Relaxed surfaces of Ba4CeMn3O12 (R-3m)

Miller indices refer to the conventional cell with roughly a = 5.8 Å, c = 28.6 Å. A slab's termination, or an adsorbate's site, needn't be the most stable one. Unless it was free, the lattice is the bulk crystal's, which may come from another functional.

A (01-12) slab with O2H added as an adsorbate (16 Ba, 4 Ce, 1 H, 12 Mn and 50 O atoms, net moment 1 μB), relaxed in r2SCAN+U with the first 26 atoms held:
83
Lattice="10.1581 0 0 0.0002 11.6293 0 0 0 24.782" pbc="T T F"
O 7.331 2.926 6.829
O 7.33 8.745 6.827
Ba 7.619 5.806 6.983
Ba 7.619 11.623 6.984
Ba 4.778 2.907 7.715
Ba 4.779 8.722 7.715
O 2.488 1.255 7.77
O 2.49 4.558 7.767
O 2.488 7.072 7.768
O 2.491 10.37 7.77
O 5.089 0 7.852
O 5.09 5.814 7.85
O 9.904 1.261 8.115
O 9.913 4.542 8.127
Mn 1.08 5.813 8.065
O 9.904 7.077 8.111
O 9.911 10.356 8.125
Mn 1.08 11.626 8.067
Ce 8.481 2.905 8.587
Ce 8.48 8.72 8.585
Mn 3.435 -0.001 8.764
Mn 3.435 5.815 8.761
O 7.014 1.331 9.329
O 7.023 4.493 9.335
O 7.014 7.145 9.327
O 7.023 10.308 9.336
Mn 5.756 0.001 9.719
Mn 5.755 5.816 9.718
O 1.7 -0.001 9.772
O 1.7 5.814 9.77
O 4.293 1.282 9.907
Ba 1.801 2.909 9.939
O 4.297 4.531 9.904
O 4.295 7.099 9.907
Ba 1.81 8.72 9.947
O 4.299 10.345 9.907
O 9.228 2.904 10.721
O 9.246 8.723 10.72
Ba 9.184 5.816 10.811
Ba 9.18 11.623 10.81
Ba 6.131 2.908 11.466
Ba 6.093 8.724 11.49
O 6.088 0.011 11.555
O 6.087 5.808 11.554
Ba 3.362 0.002 12.329
Ba 3.367 5.811 12.346
O 0.857 1.622 12.373
O 0.856 4.188 12.375
O 0.875 7.436 12.379
O 0.876 10.002 12.385
O 3.454 2.905 12.507
Mn 9.558 2.904 12.561
O 3.442 8.735 12.586
Mn 9.561 8.721 12.568
O 8.292 4.229 12.946
O 8.302 7.389 12.941
O 8.304 10.052 12.95
O 8.296 1.576 12.952
Mn 1.719 2.904 13.515
Mn 1.728 8.708 13.518
Ce 6.836 5.814 13.692
Ce 6.829 11.624 13.697
O 5.401 4.174 14.149
O 5.403 7.439 14.104
O 5.403 9.991 14.083
O 5.403 1.638 14.171
Mn 4.073 2.905 14.212
Mn 4.098 8.713 14.347
O 0.065 2.904 14.428
O 0.056 8.714 14.422
O 2.664 1.646 14.508
O 2.665 4.161 14.51
Ba 0.345 0.01 14.556
Ba 0.364 5.805 14.567
O 2.629 7.463 14.557
O 2.628 9.984 14.552
Ba 7.686 2.907 15.293
Ba 7.685 8.716 15.313
O 7.976 0.013 15.461
O 7.982 5.797 15.455
O 4.092 8.788 16.315
O 5.302 9.1 16.94
H 5 9.347 17.824

A (01-12) slab (16 Ba, 4 Ce, 12 Mn and 48 O atoms), relaxed in r2SCAN+U with the first 26 atoms held:
80
Lattice="10.1581 0 0 0.0002 11.6293 0 0 0 24.782" pbc="T T F"
O 7.331 2.926 6.829
O 7.33 8.745 6.827
Ba 7.619 5.806 6.983
Ba 7.619 11.623 6.984
Ba 4.778 2.907 7.715
Ba 4.779 8.722 7.715
O 2.488 1.255 7.77
O 2.49 4.558 7.767
O 2.488 7.072 7.768
O 2.491 10.37 7.77
O 5.089 0 7.852
O 5.09 5.814 7.85
O 9.904 1.261 8.115
O 9.913 4.542 8.127
Mn 1.08 5.813 8.065
O 9.904 7.077 8.111
O 9.911 10.356 8.125
Mn 1.08 11.626 8.067
Ce 8.481 2.905 8.587
Ce 8.48 8.72 8.585
Mn 3.435 -0.001 8.764
Mn 3.435 5.815 8.761
O 7.014 1.331 9.329
O 7.023 4.493 9.335
O 7.014 7.145 9.327
O 7.023 10.308 9.336
Mn 5.754 0.002 9.719
Mn 5.753 5.816 9.718
O 1.7 5.815 9.77
O 1.699 11.627 9.772
O 4.296 1.284 9.905
Ba 1.801 2.907 9.94
O 4.299 4.53 9.903
O 4.296 7.099 9.903
Ba 1.802 8.721 9.94
O 4.299 10.345 9.906
O 9.231 2.906 10.721
O 9.23 8.721 10.719
Ba 9.186 5.813 10.814
Ba 9.185 11.628 10.814
Ba 6.125 2.909 11.467
Ba 6.122 8.725 11.468
O 6.08 0.004 11.561
O 6.08 5.818 11.559
Ba 3.353 5.813 12.34
Ba 3.354 11.628 12.342
O 0.854 1.622 12.378
O 0.854 4.191 12.378
O 0.852 7.437 12.375
O 0.852 10.006 12.376
O 3.453 2.906 12.51
O 3.45 8.72 12.507
Mn 9.557 2.907 12.563
Mn 9.554 8.721 12.56
O 8.29 1.581 12.95
O 8.289 4.232 12.946
O 8.286 7.398 12.946
O 8.287 10.046 12.944
Mn 1.718 2.906 13.518
Mn 1.715 8.72 13.516
Ce 6.831 0.001 13.697
Ce 6.832 5.816 13.696
O 5.397 9.992 14.146
O 5.406 1.643 14.168
Mn 4.074 2.908 14.215
O 5.401 4.177 14.152
O 5.403 7.457 14.167
Mn 4.071 8.722 14.212
O 0.062 2.907 14.43
O 0.059 8.721 14.427
O 2.665 1.65 14.512
O 2.665 4.162 14.513
O 2.662 7.463 14.509
O 2.661 9.975 14.511
Ba 0.379 5.813 14.569
Ba 0.378 11.628 14.569
Ba 7.694 2.909 15.295
Ba 7.694 8.724 15.293
O 7.982 5.809 15.452
O 7.982 11.621 15.453
